Relaxed structures: Im-3m Li(111) on P42/mnm MoO2(101)

4 cells of Li(111) on 3 of MoO2(101), with [10-1] along [010]; the film is strained by +0.0% and −1.1% in the plane and +0.4% along its normal. The learned potential PET-MAD placed the film on the substrate, for up to three pairs of terminations. DFT then relaxed up to 6 Å on each side of the interface, with the rest of the substrate held and the rest of the film rigid, and the same atoms of each slab alone.

The interface (Li48Mo30O60), relaxed in r2SCAN+rVV10:
138
Lattice="4.912 0 0 0 16.8236 0 0 0 35.84" pbc="T T F"
O 1.121 1.42 6.678
O 1.338 4.228 6.68
O 1.121 7.028 6.678
O 1.338 9.836 6.68
O 1.121 12.636 6.678
O 1.338 15.444 6.68
Mo 2.301 2.648 7.417
Mo 0.161 5.453 7.417
Mo 2.301 8.256 7.417
Mo 0.161 11.061 7.417
Mo 2.301 13.864 7.417
Mo 0.161 16.669 7.417
O 3.556 1.129 7.877
O 3.813 3.932 7.876
O 3.556 6.737 7.877
O 3.813 9.54 7.876
O 3.556 12.345 7.877
O 3.813 15.148 7.876
O 1.081 0.258 9.03
O 1.376 3.062 9.027
O 1.081 5.865 9.03
O 1.376 8.67 9.027
O 1.081 11.473 9.03
O 1.376 14.278 9.027
Mo 2.52 1.494 9.59
Mo 4.85 4.297 9.587
Mo 2.52 7.101 9.59
Mo 4.85 9.905 9.587
Mo 2.52 12.709 9.59
Mo 4.85 15.513 9.587
O 3.924 2.633 10.348
O 3.447 5.438 10.348
O 3.924 8.241 10.348
O 3.447 11.046 10.348
O 3.924 13.849 10.348
O 3.447 16.654 10.348
O 1.475 1.468 11.377
O 0.985 4.268 11.378
O 1.475 7.075 11.377
O 0.985 9.876 11.378
O 1.475 12.683 11.377
O 0.985 15.484 11.378
Mo 0 2.611 12.122
Mo 2.456 5.415 12.122
Mo 0 8.219 12.122
Mo 2.456 11.023 12.122
Mo 0 13.827 12.122
Mo 2.456 16.631 12.122
O 3.859 1.032 12.723
O 3.537 3.84 12.714
O 3.808 6.663 12.712
O 3.509 9.443 12.722
O 3.831 12.251 12.715
O 3.56 15.075 12.711
O 1.381 0.191 13.782
O 1.079 2.984 13.801
O 1.338 5.805 13.761
O 1.075 8.602 13.782
O 1.377 11.395 13.8
O 1.119 14.216 13.761
Mo 2.456 4.238 14.31
Mo 4.881 7.057 14.291
Mo 0.001 12.649 14.311
Mo 2.487 15.468 14.291
Mo 4.905 1.401 14.377
Mo 2.463 9.812 14.376
O 3.516 2.707 15.021
O 3.853 11.119 15.022
O 3.884 5.457 15.184
O 3.485 13.869 15.182
O 3.538 8.268 15.327
O 3.829 16.681 15.329
O 0.88 6.967 16.158
O 1.575 15.379 16.158
O 1.679 4.23 16.353
O 0.777 12.642 16.351
Mo 0.676 0.319 16.703
Mo 3.764 1.804 16.704
Mo 0.124 5.094 16.711
Mo 1.781 8.731 16.704
Mo 3.603 10.217 16.706
Mo 2.334 13.504 16.708
Li 4.274 7.642 17.037
Li 3.093 16.053 17.036
O 4.235 3.48 17.611
O 3.131 11.891 17.615
O 2.304 0.893 17.74
O 0.151 9.305 17.739
Li 2.748 4.632 17.895
Li 4.621 13.044 17.892
O 4.044 6.065 18.079
O 3.327 14.477 18.076
Li 0.865 2.482 18.273
Li 1.589 10.894 18.274
O 4.8 0.817 18.605
O 2.568 9.23 18.605
Li 2.866 7.282 18.881
Li 4.505 15.692 18.879
Li 3.238 1.367 19.356
Li 4.131 9.78 19.357
Li 0.316 5.986 19.499
Li 2.146 14.395 19.495
Li 0.771 0.641 20.258
Li 1.687 9.054 20.261
Li 3.115 4.658 20.736
Li 4.261 13.069 20.738
Li 0.861 3.344 21.529
Li 1.603 11.757 21.53
Li 3.828 7.62 21.763
Li 3.544 16.031 21.762
Li 1.275 6.23 22.396
Li 1.187 14.643 22.396
Li 3.431 2.044 22.529
Li 3.945 10.456 22.529
Li 1.231 0.641 23.659
Li 3.687 4.847 23.659
Li 1.231 9.053 23.659
Li 3.687 13.259 23.659
Li 1.233 3.453 24.535
Li 3.689 7.659 24.535
Li 1.233 11.865 24.535
Li 3.689 16.07 24.535
Li 3.688 2.056 25.669
Li 1.232 6.262 25.669
Li 3.688 10.468 25.669
Li 1.232 14.674 25.669
Li 1.228 0.661 26.692
Li 3.684 4.867 26.692
Li 1.228 9.073 26.692
Li 3.684 13.278 26.692
Li 1.229 3.47 27.357
Li 3.684 7.676 27.357
Li 1.229 11.882 27.357
Li 3.684 16.088 27.357
Li 3.677 2.08 28.713
Li 1.221 6.286 28.713
Li 3.677 10.492 28.713
Li 1.221 14.698 28.713

The strained slab of Im-3m Li(111) alone (Li48), relaxed in r2SCAN+rVV10:
48
Lattice="4.912 0 0 0 16.8236 0 0 0 25.6" pbc="T T F"
Li 1.253 0.317 7.182
Li 3.709 4.486 7.178
Li 1.245 8.717 7.182
Li 3.707 12.905 7.175
Li 3.702 7.305 8.426
Li 1.254 11.528 8.442
Li 3.709 15.721 8.428
Li 1.257 3.121 8.45
Li 3.714 1.712 9.125
Li 1.249 5.929 9.139
Li 3.712 10.12 9.127
Li 1.253 14.339 9.133
Li 1.26 0.327 10.244
Li 3.709 4.525 10.244
Li 1.259 8.737 10.245
Li 3.712 12.936 10.241
Li 1.256 3.138 11.328
Li 3.719 7.341 11.315
Li 1.258 11.548 11.323
Li 3.719 15.751 11.316
Li 3.716 1.744 12.225
Li 1.266 5.952 12.233
Li 3.717 10.155 12.23
Li 1.264 14.363 12.229
Li 1.266 0.351 13.322
Li 3.722 4.557 13.322
Li 1.266 8.763 13.322
Li 3.722 12.969 13.322
Li 1.269 3.163 14.198
Li 3.724 7.369 14.198
Li 1.269 11.575 14.198
Li 3.724 15.781 14.198
Li 3.724 1.766 15.332
Li 1.268 5.972 15.332
Li 3.724 10.178 15.332
Li 1.268 14.384 15.332
Li 1.264 0.371 16.355
Li 3.72 4.577 16.355
Li 1.264 8.783 16.355
Li 3.72 12.989 16.355
Li 1.264 3.18 17.02
Li 3.72 7.386 17.02
Li 1.264 11.592 17.02
Li 3.72 15.798 17.02
Li 3.712 1.791 18.376
Li 1.256 5.997 18.376
Li 3.712 10.202 18.376
Li 1.256 14.408 18.376
